Relaxed surfaces of Nb2OsB2 (P4/mnc)

Miller indices refer to the conventional cell with roughly a = 5.9 Å, c = 6.9 Å. A slab's termination, or an adsorbate's site, needn't be the most stable one. Unless it was free, the lattice is the bulk crystal's, which may come from another functional.

A (101) slab (24 B, 24 Nb and 12 Os atoms), relaxed in r2SCAN:
60
Lattice="5.899 0 0 0 9.0506 0 0 0 26.985" pbc="T T F"
B 3.689 4.431 7.544
B 5.159 8.956 7.544
Nb 4.061 2.045 7.662
Nb 4.787 6.57 7.662
B 2.263 3.584 8.137
Os 5.872 4.056 8.063
B 0.686 8.109 8.137
Os 2.976 8.582 8.063
Nb 0.975 1.472 8.207
Nb 1.974 5.998 8.207
B 5.23 2.402 9.675
B 3.618 6.927 9.675
Nb 3.928 4.492 9.882
Nb 4.92 9.017 9.882
Os 2.959 1.852 10.008
Os 5.889 6.377 10.008
Nb 1.102 3.903 10.459
Nb 1.847 8.429 10.459
B 0.682 1.539 10.632
B 2.268 6.064 10.632
B 3.6 0.492 11.86
B 5.249 5.018 11.86
Nb 4.819 2.635 11.996
Nb 4.029 7.161 11.996
Os 5.896 0.197 12.506
Os 2.952 4.723 12.506
Nb 1.976 2.088 12.669
Nb 0.974 6.613 12.669
B 0.685 4.156 12.872
B 2.265 8.681 12.872
B 3.634 3.092 14.113
B 5.214 7.617 14.113
Nb 3.923 0.634 14.316
Nb 4.925 5.16 14.316
Os 0.003 2.525 14.479
Os 2.947 7.05 14.479
Nb 1.08 0.087 14.989
Nb 1.87 4.612 14.989
B 2.299 2.23 15.125
B 0.65 6.755 15.125
B 5.217 1.183 16.353
B 3.631 5.708 16.353
Nb 4.052 3.344 16.526
Nb 4.797 7.869 16.526
Os 2.94 0.87 16.977
Os 0.01 5.395 16.977
Nb 0.979 2.756 17.103
Nb 1.971 7.281 17.103
B 0.669 0.32 17.31
B 2.281 4.845 17.31
Nb 4.924 1.25 18.778
B 5.213 3.663 18.848
Nb 3.925 5.775 18.778
B 3.636 8.189 18.848
Os 2.923 3.191 18.922
Os 0.027 7.716 18.922
Nb 1.838 0.677 19.323
Nb 1.112 5.203 19.323
B 0.74 2.817 19.441
B 2.21 7.342 19.441

A (212) slab (40 B, 40 Nb and 20 Os atoms), relaxed in r2SCAN:
100
Lattice="9.0506 0 0 -3.8448 12.6177 0 0 0 24.9882" pbc="T T F"
Os 3.895 1.201 7.529
Nb 1.412 0.421 8.006
B 8.079 0.71 8.087
Nb 4.039 6.656 8.108
B 1.689 7.025 8.096
B 6.984 3.964 8.215
Nb -0.447 5.776 8.333
B 0.54 10.242 8.258
Nb 2.114 12.095 8.311
Os 1.983 4.778 8.383
Nb -1.862 9.936 8.44
B -0.342 11.763 8.427
B 2.393 2.544 8.531
Nb 4.574 3.663 8.457
Os 4.632 11.112 8.455
B 6.13 5.452 8.551
Nb 2.647 9.179 8.64
Nb -0.023 2.824 8.73
B 4.998 8.813 8.686
Os 6.492 1.947 9.14
Os 0.134 8.285 9.312
Nb 6.594 7.455 9.833
Nb 3.937 1.096 10.028
B 1.549 1.567 10.105
B 4.177 7.871 10.072
B 0.517 4.732 10.219
B 3.059 11.038 10.206
Os -1.984 11.802 10.276
Nb 8.476 0.353 10.402
Nb 2.103 6.581 10.388
Nb 7.192 4.397 10.497
Os 4.736 5.582 10.51
Nb 0.635 10.84 10.541
B 6.071 0.017 10.649
B -0.386 6.336 10.633
B 5.051 3.243 10.748
Nb 2.676 3.657 10.717
B -1.439 9.546 10.739
Nb 5.179 9.911 10.826
Os 2.528 9.062 11.324
Os 0.2 2.816 11.545
Nb 6.607 1.953 12.026
B 4.158 2.332 12.137
Nb 0.099 8.218 12.121
B -2.307 8.629 12.117
B -3.343 11.819 12.246
B 3.102 5.527 12.257
Nb 2.091 1.026 12.43
Os 7.052 6.292 12.366
Nb 4.609 7.485 12.446
Nb 3.319 11.478 12.542
Os 4.721 0.053 12.622
Nb 0.631 5.319 12.559
B 8.67 0.818 12.731
B 2.221 7.144 12.742
B 7.614 4.013 12.851
B 1.185 10.334 12.872
Nb -1.222 10.745 12.867
Nb 5.166 4.392 12.962
Os 2.522 3.529 13.443
Os 5.4 9.901 13.664
B 6.721 3.102 14.24
Nb 2.749 9.052 14.162
B 0.316 9.417 14.25
Nb 0.046 2.688 14.271
B 5.701 6.329 14.339
B 3.108 0.009 14.355
Nb -1.758 8.123 14.447
Os 7.036 0.764 14.479
Nb 4.581 1.948 14.491
Nb 3.297 5.992 14.586
Nb -3.226 12.382 14.601
Os 0.861 7.161 14.712
B 2.205 1.613 14.769
B 4.869 7.925 14.783
B 1.173 4.779 14.884
B 3.75 11.091 14.916
Nb -1.215 5.249 14.961
Nb 1.334 11.508 15.156
Os -1.257 10.678 15.676
Os 5.281 4.398 15.848
Nb 2.745 3.521 16.258
Nb 5.281 9.784 16.348
B 2.93 10.15 16.302
B 5.643 0.893 16.437
Nb 7.198 2.682 16.531
B 0.329 3.801 16.457
Os 3.296 7.851 16.533
Nb 0.739 9.026 16.548
Os 0.739 1.567 16.606
B -0.781 7.2 16.561
Nb 3.169 0.569 16.655
Nb 5.814 6.868 16.677
B -1.663 8.721 16.731
B 4.788 2.381 16.773
B 3.694 5.635 16.902
B -2.812 11.938 16.892
Nb 3.889 12.307 16.88
Nb 1.31 5.924 16.982
Os -1.173 5.144 17.459

A (111) slab (24 B, 24 Nb and 12 Os atoms), relaxed in r2SCAN with the first 23 atoms held:
60
Lattice="8.3424 0 0 4.1712 8.0321 0 0 0 25.0196" pbc="T T F"
Nb 3.548 2.569 10.5
B 10.428 4.577 10.5
Nb 6.165 6.309 10.955
Os 8.342 7.924 11.207
B 5.306 4.083 11.313
B 7.208 4.083 11.313
Os 8.342 0.242 11.42
Nb 6.165 1.857 11.672
B 2.086 3.589 12.126
Nb 3.548 5.597 12.126
Nb 8.966 5.502 12.282
B 10.428 7.51 12.283
Nb 2.177 1.21 12.737
Os 8.342 2.825 12.989
B 5.306 7.016 13.096
B 7.208 7.016 13.096
Os 4.171 3.175 13.202
Nb 6.348 4.79 13.454
Nb 4.794 0.498 13.909
B 10.428 6.522 13.909
Nb 7.719 0.403 14.065
B 6.257 2.411 14.065
Nb 10.337 4.143 14.519
Nb 6.283 0.461 7.527
B 9.577 6.34 7.894
B 11.286 6.305 7.858
Os 4.205 2.222 7.987
Os 8.291 2.221 7.963
Nb 10.394 4.079 8.191
B 2.085 1.634 8.639
Nb 7.726 7.745 8.594
B 6.23 5.842 8.674
Nb 4.76 7.718 8.686
Nb 6.262 3.417 9.179
Os 4.181 5.065 9.317
Os 8.313 5.215 9.443
B 5.321 1.128 9.576
B 7.186 1.152 9.612
Nb 10.498 6.976 9.981
B 2.074 0.649 10.339
Nb 8.977 2.647 10.389
B 1.143 1.921 14.821
B 3.025 1.955 14.849
Os 4.17 5.755 14.75
Os 8.364 6.053 14.93
Nb 6.215 7.703 15.178
B 6.252 5.318 15.744
B 6.244 1.397 15.784
Nb 7.722 3.384 15.867
Nb 4.775 3.338 15.967
Nb 10.461 7.048 16.264
Os 4.085 0.735 16.519
Os 8.405 0.813 16.579
B 2.975 4.855 16.602
B 9.532 4.873 16.63
Nb 2.079 2.48 16.925
B 6.245 4.49 17.287
Nb 4.817 6.216 17.362
Nb 7.67 6.177 17.444
B 2.071 0.09 17.492

A (110) slab (24 B, 24 Nb and 12 Os atoms), relaxed in r2SCAN with the first 22 atoms held:
60
Lattice="6.8641 0 0 0 8.3424 0 0 0 27.2936" pbc="T T F"
B 1.716 6.257 11.561
B 5.148 6.257 11.561
Nb 3.432 1.994 12.072
Nb 0 2.177 12.072
Os 1.511 0 12.696
Os 5.353 0 12.696
Os 1.921 4.171 12.696
Os 4.943 4.171 12.696
Nb 0 6.165 13.319
Nb 3.432 6.348 13.319
B 1.716 2.086 13.83
B 5.148 2.086 13.83
Nb 3.432 0.623 14.69
Nb 0 3.548 14.69
B 1.716 5.306 14.781
B 5.148 5.306 14.781
B 1.716 7.208 14.781
B 5.148 7.208 14.781
Nb 0 0.623 14.872
Nb 3.432 3.548 14.872
B 1.716 2.086 15.732
B 5.148 2.086 15.732
B 1.716 2.086 7.894
Nb 0 6.172 7.98
Nb 3.432 6.342 7.98
Os 1.644 0.055 8.554
Os 1.788 4.116 8.554
Os 5.077 4.31 8.601
Os 5.219 8.204 8.601
Nb 3.643 2.016 9.078
Nb 6.653 2.155 9.078
B 1.716 6.257 9.646
B 5.148 6.257 9.7
B 1.697 1.176 10.619
B 1.735 2.995 10.619
Nb 0.018 4.772 10.633
Nb 3.408 4.786 10.552
Nb 0.024 7.728 10.552
Nb 3.414 7.742 10.633
B 5.182 1.152 10.691
B 5.114 3.02 10.691
Nb 3.414 6.144 16.274
Nb 0.018 6.37 16.274
Os 5.389 4.181 16.826
Os 4.908 8.333 16.826
Os 1.519 4.188 16.86
Os 1.913 8.326 16.86
Nb 0.018 2.012 17.588
Nb 3.414 2.159 17.588
B 5.148 6.257 17.969
B 1.716 6.257 18.07
B 5.13 1.141 18.819
B 5.166 3.03 18.819
B 1.736 1.119 18.852
B 1.696 3.052 18.852
Nb 3.522 4.746 18.936
Nb 6.774 7.767 18.936
Nb 6.763 4.736 19.042
Nb 3.533 7.777 19.042
B 5.148 6.257 19.702
